Relaxed crystal structures

Eu3Pd3ZnAs4 (Pmmm), relaxed in r2SCAN:
{"group": "Pmmm", "cell": {"a": 4.087, "b": 4.256, "c": 13.135}, "sites": [["Eu", "1a", 0, 0, 0], ["Eu", "2r", 0, 0.5, 0.2912], ["Pd", "1h", 0.5, 0.5, 0.5], ["Pd", "2s", 0.5, 0, 0.1887], ["Zn", "1c", 0, 0, 0.5], ["As", "2s", 0.5, 0, 0.3758], ["As", "2t", 0.5, 0.5, 0.0965]]}

MnPd3Zn12 (P4/mmm), relaxed in r2SCAN:
{"group": "P4/mmm", "cell": {"a": 3.819, "c": 15.213}, "sites": [["Mn", "1a", 0, 0, 0], ["Pd", "1b", 0, 0, 0.5], ["Pd", "2g", 0, 0, 0.2473], ["Zn", "1c", 0.5, 0.5, 0], ["Zn", "1d", 0.5, 0.5, 0.5], ["Zn", "2h", 0.5, 0.5, 0.2521], ["Zn", "4i", 0, 0.5, 0.1241], ["Zn", "4i", 0, 0.5, 0.3748]]}

MnPd3Zn12 (P4/mmm), relaxed in PBEsol:
{"group": "P4/mmm", "cell": {"a": 3.795, "c": 15.021}, "sites": [["Mn", "1a", 0, 0, 0], ["Pd", "1b", 0, 0, 0.5], ["Pd", "2g", 0, 0, 0.2449], ["Zn", "1c", 0.5, 0.5, 0], ["Zn", "1d", 0.5, 0.5, 0.5], ["Zn", "2h", 0.5, 0.5, 0.25], ["Zn", "4i", 0, 0.5, 0.1207], ["Zn", "4i", 0, 0.5, 0.3735]]}

GdPdZn (Pnma), relaxed in r2SCAN:
{"group": "Pnma", "cell": {"a": 7.018, "b": 4.177, "c": 8.084}, "sites": [["Gd", "4c", 0.0412, 0.25, 0.1911], ["Pd", "4c", 0.2579, 0.25, 0.8846], ["Zn", "4c", 0.1411, 0.25, 0.5659]]}

YPdZn (Pnma), no spin, relaxed in r2SCAN:
{"group": "Pnma", "cell": {"a": 6.974, "b": 4.135, "c": 8.071}, "sites": [["Y", "4c", 0.0438, 0.25, 0.1907], ["Pd", "4c", 0.2552, 0.25, 0.8838], ["Zn", "4c", 0.1392, 0.25, 0.5656]]}

Gd3Pd4Zn4 (Immm), relaxed in r2SCAN:
{"group": "Immm", "cell": {"a": 4.084, "b": 7.298, "c": 14.057}, "sites": [["Gd", "2a", 0, 0, 0], ["Gd", "4j", 0.5, 0, 0.3725], ["Pd", "4h", 0, 0.1937, 0.5], ["Pd", "4i", 0, 0, 0.2167], ["Zn", "8l", 0, 0.3055, 0.3265]]}

GdPdZn2 (Cmcm), relaxed in r2SCAN:
{"group": "Cmcm", "cell": {"a": 4.336, "b": 9.682, "c": 7.015}, "sites": [["Gd", "4c", 0, 0.0776, 0.25], ["Pd", "4c", 0, 0.7882, 0.25], ["Zn", "8f", 0, 0.3669, 0.06]]}

MnPd5Zn2 (I4/mmm), relaxed in r2SCAN:
{"group": "I4/mmm", "cell": {"a": 4.07, "c": 13.934}, "sites": [["Mn", "2a", 0, 0, 0], ["Pd", "2b", 0, 0, 0.5], ["Pd", "8g", 0, 0.5, 0.1344], ["Zn", "4e", 0, 0, 0.2502]]}
